Relaxed structures: Bi3Ga on amorphous SiO2

The learned potential PET-MAD made the oxide and the electrode by melting and quenching. DFT then relaxed the atoms toward forces of 0.1 eV/Å.

A periodic stack of oxide and electrode (Bi29Ga10O68Si34), relaxed in r2SCAN:
141
Lattice="10.5 0 0 0 10.5 0 0 0 26.7895" pbc="T T T"
O 6.965 7.207 0.021
O 5.377 5.077 0.291
Si 3.624 8.2 0.414
Si 5.264 3.519 0.709
O 6.786 2.979 0.822
O 9.451 3.677 0.784
Si 0.34 4.534 0.889
Si 5.966 6.409 0.999
O 7.331 9.647 1.1
O 1.661 3.64 1.184
O 4.728 7.406 1.288
O 2.909 9.26 1.387
Si 8.224 2.951 1.58
O 8.625 1.403 1.76
O 2.556 1.324 1.895
O 4.282 3.398 2
O 0.118 5.573 2.107
Si 2.728 2.906 2.155
O 6.819 5.981 2.307
Si 8.123 10.451 2.257
Si 2.693 10.351 2.542
O 9.4 9.552 2.626
O 7.944 3.674 3.011
O 1.383 9.938 3.366
O 7.158 0.163 3.532
Si 7.479 5.141 3.528
Si 10.403 6.055 3.633
O 3.91 10.426 3.611
O 2.392 3.283 3.684
O 0.264 7.607 3.722
Si 0.02 9.178 3.72
O 8.844 5.841 4.072
O 4.939 7.309 4.24
O 0.982 5.323 4.593
O 0.155 1.658 4.734
O 6.305 5.02 4.661
Si 2.207 4.326 4.899
Si 6.885 0.128 5.124
Si 5.015 5.902 5.115
Si 4.008 0.193 5.208
O 3.629 5.071 5.179
O 10.005 9.63 5.191
O 5.475 0.894 5.45
Si 5.269 8.192 5.611
O 6.647 9.06 5.554
Si 9.784 0.64 5.731
O 2.732 1.016 5.737
O 8.171 0.821 5.87
Si 1.335 1.827 5.915
O 4.076 9.238 5.954
O 1.742 3.377 6.141
O 5.308 6.794 6.5
O 0.308 1.048 6.979
Bi 0.962 7.262 8.59
Bi 9.455 3.806 9.046
Bi 5.49 2.181 9.298
Bi 6.992 5.733 9.256
Ga 8.425 1.28 9.38
Bi 2.433 2.948 9.414
Bi 8.345 9.063 9.377
Bi 4.871 9.545 9.514
Bi 1.731 10.116 9.623
Bi 3.464 6.039 9.66
Ga 9.557 6.507 10.375
Ga 8.749 3.429 11.784
Ga 8.034 0.108 11.944
Ga 2.462 3.299 12.146
Bi 6.052 2.288 12.289
Bi 6.199 5.608 12.36
Bi 5.869 8.912 12.44
Bi 2.547 9.236 12.445
Bi 2.937 5.934 12.745
Bi 10.091 5.76 12.996
Bi 0.073 1.843 13.074
Bi 10.047 8.984 13.128
Ga 3.374 1.289 13.154
Ga 7.736 6.172 14.745
Ga 4.932 10.287 14.924
Bi 7.219 1.493 15.632
Ga 6.464 4.144 15.555
Bi 7.235 8.695 15.814
Bi 3.25 2.243 16.013
Bi 10.439 1.802 16.179
Bi 0.173 9.113 16.198
Bi 3.501 8.559 16.517
Bi 4.188 5.266 16.717
Bi 9.194 4.871 16.92
Ga 9.164 7.529 17.884
Bi 3.905 0.566 18.359
Bi 6.832 1.143 18.604
Bi 6.562 4.607 18.62
Bi 6.676 8.164 18.749
O 0.235 7.422 19.651
O 1.022 2.016 20.217
O 0.531 4.778 20.404
O 1.787 9.761 20.602
Si 0.749 8.509 20.823
Si 0.056 6.25 20.859
Si 0.41 3.286 21.065
Si 1.693 0.835 21.161
O 9.358 2.98 21.304
O 9.871 9.164 21.364
O 9.063 6.167 21.498
O 3.01 1.591 21.786
O 1.044 7.198 21.815
O 6.806 2.835 21.967
O 3.89 6.917 22.078
O 8.468 0.625 22.21
Si 8.302 2.213 22.241
O 6.7 7.332 22.208
O 0.642 0.669 22.412
O 1.23 3.377 22.473
O 3.645 4.29 22.476
Si 9.797 10.275 22.529
Si 2.771 2.929 22.73
Si 7.999 6.47 22.695
Si 5.233 7.43 22.901
Si 3.618 5.737 23.231
O 7.36 5.125 23.291
Si 6.942 3.597 23.441
O 5.029 8.926 23.458
O 8.317 2.758 23.804
O 8.75 7.225 23.9
O 4.976 6.247 24.044
O 9.782 9.635 23.989
O 3.132 2.478 24.235
O 2.386 5.759 24.282
O 5.667 3.314 24.351
O 5.05 0.729 24.664
Si 9.702 8.216 24.746
Si 4.583 2.24 24.904
O 0.662 7.588 24.914
Si 5.27 9.654 24.88
O 6.794 9.396 25.343
Si 1.587 6.428 25.538
O 4.274 9.047 25.989
O 9.095 8.519 26.211
O 0.656 5.333 26.299
O 4.462 2.585 26.459
O 2.59 7.113 26.604
Si 7.54 8.7 26.597

A periodic stack of oxide and electrode (Bi29Ga10O68Si34), relaxed in r2SCAN:
141
Lattice="10.5 0 0 0 10.5 0 0 0 27.7278" pbc="T T T"
O 5.032 1.956 0.126
O 7.968 8.787 0.775
Si 9.369 7.974 0.873
O 2.94 0.719 1.101
Si 6.49 9.341 1.056
O 10.331 9.066 1.532
Si 5.593 1.778 1.628
O 6.365 0.359 1.709
O 9.603 6.62 1.768
O 5.94 8.214 2.053
O 6.218 3.207 2.187
O 0.768 0.759 2.289
O 1.736 6.452 2.375
O 3.93 4.822 2.457
Si 2.349 1.11 2.6
O 4.281 2.05 2.682
Si 10.299 10.096 2.754
Si 0.199 6.069 2.853
Si 4.831 3.603 3.031
O 0.146 4.46 3.046
O 8.837 0.189 3.234
Si 3.099 6.053 3.176
O 1.931 2.553 3.313
O 4.127 7.257 3.478
Si 5.645 7.81 3.562
O 2.907 0 3.679
Si 0.59 3.208 3.99
O 0.386 9.351 4.061
O 9.715 2.386 4.274
O 6.641 6.724 4.293
O 10.331 6.695 4.298
O 5.852 9.158 4.45
Si 8.748 1.116 4.594
O 5.034 3.87 4.585
O 2.576 5.625 4.622
O 7.198 1.521 4.989
Si 3.183 10.481 5.282
O 4.315 1.175 5.429
O 1.151 3.616 5.471
Si 0.281 9.76 5.622
O 9.493 0.261 5.787
Si 2.023 4.896 5.933
Si 6.977 6.561 5.904
Si 10.188 6.823 5.901
O 1.696 0.011 5.996
Si 5.859 1.396 5.977
O 3.912 9.207 6.038
Si 5.55 9.153 6.06
Si 5.014 4.139 6.19
O 8.588 6.463 6.206
O 10.492 8.354 6.393
O 6.113 5.301 6.462
O 0.876 5.893 6.594
O 3.46 4.468 6.67
O 6.293 7.851 6.655
O 5.665 2.775 6.825
O 6.135 10.495 6.771
Bi 10.497 2.268 9.583
Bi 3.798 6.045 9.778
Bi 7.569 8.983 9.909
Bi 3.743 2.616 10.063
Bi 7.033 5.829 10.126
Bi 10.265 6.462 10.213
Bi 7.449 2.715 10.255
Ga 1.544 4.451 10.261
Bi 3.429 9.564 10.404
Bi 0.197 9.725 10.429
Ga 5.903 0.476 10.57
Ga 4.241 7.257 12.13
Ga 0.276 2.866 12.277
Ga 8.014 8.723 12.651
Bi 6.36 4.417 12.889
Bi 3.037 3.401 13.001
Ga 6.593 0.31 13.227
Bi 9.78 6.567 13.243
Bi 3.666 0.302 13.284
Bi 9.893 0.271 13.288
Ga 9.02 3.902 13.592
Bi 2.196 7.002 14.146
Bi 6.042 7.45 14.189
Ga 1.529 9.717 14.625
Bi 6.516 1.998 15.498
Bi 1.986 3.145 16.309
Bi 9.21 3.492 16.328
Bi 4.961 4.21 16.899
Bi 8.357 6.485 16.99
Bi 8.863 0.278 17.076
Ga 10.378 8.357 17.085
Bi 1.956 0.152 17.236
Bi 2.398 7.094 17.23
Bi 5.231 10.285 17.229
Ga 5.557 7.285 17.303
Bi 1.659 4.58 18.893
Bi 5.332 2.214 19.178
Bi 9.202 4.919 19.562
Bi 8.301 1.922 19.664
O 9.356 9.172 20.249
O 1.726 8.424 20.823
O 7.285 7.694 21.087
Si 0.284 9.115 21.132
O 0.654 0.182 21.306
O 4.529 8.225 21.315
O 2.942 6.223 21.532
Si 8.475 8.697 21.587
Si 2.965 7.833 21.701
O 5.505 5.794 21.767
Si 5.863 7.392 21.839
O 1.25 2.554 22.217
O 9.939 8.33 22.336
O 3.525 3.901 22.444
Si 4.056 5.42 22.414
Si 0.757 1.071 22.627
O 7.726 9.645 22.708
Si 2.091 3.582 23.147
O 2.728 8.149 23.286
O 6.111 7.785 23.397
O 1.226 4.928 23.488
O 9.921 1.006 23.606
O 1.672 0.319 23.785
O 4.083 6.022 23.931
Si 7.008 8.98 24.033
O 2.389 2.872 24.559
Si 3.27 7.285 24.57
Si 0.372 0.353 24.811
O 10.117 6.604 24.811
Si 0.883 5.595 24.949
O 6.004 9.932 24.888
O 8.127 8.345 25.017
O 10.487 9.386 25.343
O 2.083 6.586 25.425
Si 9.628 7.997 25.519
O 4.092 8.245 25.566
O 0.555 1.513 25.945
Si 1.515 2.848 25.922
O 0.744 4.3 25.971
Si 4.871 9.588 26.026
O 3.792 0.285 26.294
O 2.597 2.622 27.092
O 9.723 7.616 27.081
O 5.637 9.32 27.421
Si 3.552 1.374 27.486
